Relaxed structures: Fm-3m Ni(100) on I4/mmm ZrAl3(001)

5 cells of Ni(100) on 2 of ZrAl3(001), with [031] along [1-10]; the film is strained by +3.0% and +3.0% in the plane and −3.3% along its normal. The learned potential PET-MAD placed the film on the substrate, for up to three pairs of terminations. DFT then relaxed up to 6 Å on each side of the interface, with the rest of the substrate held and the rest of the film rigid, and the same atoms of each slab alone.

The strained slab of Fm-3m Ni(100) alone (Ni35), relaxed in r2SCAN+rVV10:
35
Lattice="3.994 3.994 0 -3.994 3.994 0 0 0 24" pbc="T T F"
Ni -0.394 2.788 7.037
Ni -2.79 3.587 7.037
Ni 2.801 4.386 7.037
Ni 0.405 5.185 7.037
Ni -1.992 5.983 7.037
Ni 0.405 1.191 8.636
Ni 1.204 3.587 8.636
Ni -1.193 4.386 8.636
Ni 2.002 5.983 8.636
Ni -0.394 6.782 8.636
Ni -0.394 2.788 10.329
Ni -2.79 3.587 10.329
Ni 2.801 4.386 10.329
Ni 0.405 5.185 10.329
Ni -1.992 5.983 10.329
Ni 0.405 1.191 12
Ni 1.204 3.587 12
Ni -1.193 4.386 12
Ni 2.002 5.983 12
Ni -0.394 6.782 12
Ni -0.394 2.788 13.678
Ni -2.79 3.587 13.678
Ni 2.801 4.386 13.678
Ni 0.405 5.185 13.678
Ni -1.992 5.983 13.678
Ni 0.405 1.191 15.355
Ni 1.204 3.587 15.355
Ni -1.193 4.386 15.355
Ni 2.002 5.983 15.355
Ni -0.394 6.782 15.355
Ni -0.394 2.788 17.033
Ni -2.79 3.587 17.033
Ni 2.801 4.386 17.033
Ni 0.405 5.185 17.033
Ni -1.992 5.983 17.033

The interface (Al24Ni35Zr8), relaxed in r2SCAN+rVV10:
67
Lattice="3.994 3.994 0 -3.994 3.994 0 0 0 40.32" pbc="T T F"
Al -0.006 1.996 6.674
Al -2 3.993 6.675
Al 1.994 3.993 6.675
Al -0.006 5.99 6.674
Al -0.005 3.994 8.779
Al 3.989 3.994 8.779
Zr 1.993 1.996 8.875
Zr 1.993 5.99 8.875
Al -0.004 1.997 10.909
Al -2.001 3.994 10.908
Al 1.994 3.994 10.908
Al -0.003 5.991 10.909
Zr -1.997 1.997 12.927
Zr 1.997 1.997 12.927
Al 0 0 13.039
Al 0 3.994 13.039
Al 0 1.997 15.18
Al -1.997 3.994 15.18
Al 1.997 3.994 15.18
Al 0 5.991 15.18
Al -1.986 5.989 17.288
Al 1.986 5.996 17.289
Zr -0.005 0.021 17.416
Zr 0.004 3.976 17.416
Al -0.001 5.993 19.307
Al -0.001 1.999 19.532
Al -1.997 3.996 19.491
Al 1.997 3.996 19.509
Zr 0.003 4.424 21.553
Zr -0.002 7.562 21.553
Al 1.488 1.927 21.792
Al -1.486 2.072 21.795
Ni -1.997 3.996 23.462
Ni -0.402 0.85 23.642
Ni 0.402 3.146 23.641
Ni 1.161 5.584 23.614
Ni -1.161 6.4 23.614
Ni 1.221 1.56 25.29
Ni -1.22 2.437 25.29
Ni 1.997 3.995 25.278
Ni -0.411 4.785 25.278
Ni 0.411 7.199 25.278
Ni -0.406 0.802 26.932
Ni 0.406 3.194 26.932
Ni 1.198 5.598 26.935
Ni -1.198 6.385 26.935
Ni -1.997 3.995 26.959
Ni 1.198 1.598 28.608
Ni -1.198 2.397 28.608
Ni 1.997 3.995 28.608
Ni -0.399 4.794 28.608
Ni 0.4 7.19 28.608
Ni -0.399 0.8 30.286
Ni 0.4 3.196 30.286
Ni -1.997 3.995 30.286
Ni 1.198 5.592 30.286
Ni -1.198 6.391 30.286
Ni 1.198 1.598 31.964
Ni -1.198 2.397 31.964
Ni 1.997 3.995 31.964
Ni -0.399 4.794 31.964
Ni 0.4 7.19 31.964
Ni -0.399 0.8 33.641
Ni 0.4 3.196 33.641
Ni -1.997 3.995 33.641
Ni 1.198 5.592 33.641
Ni -1.198 6.391 33.641
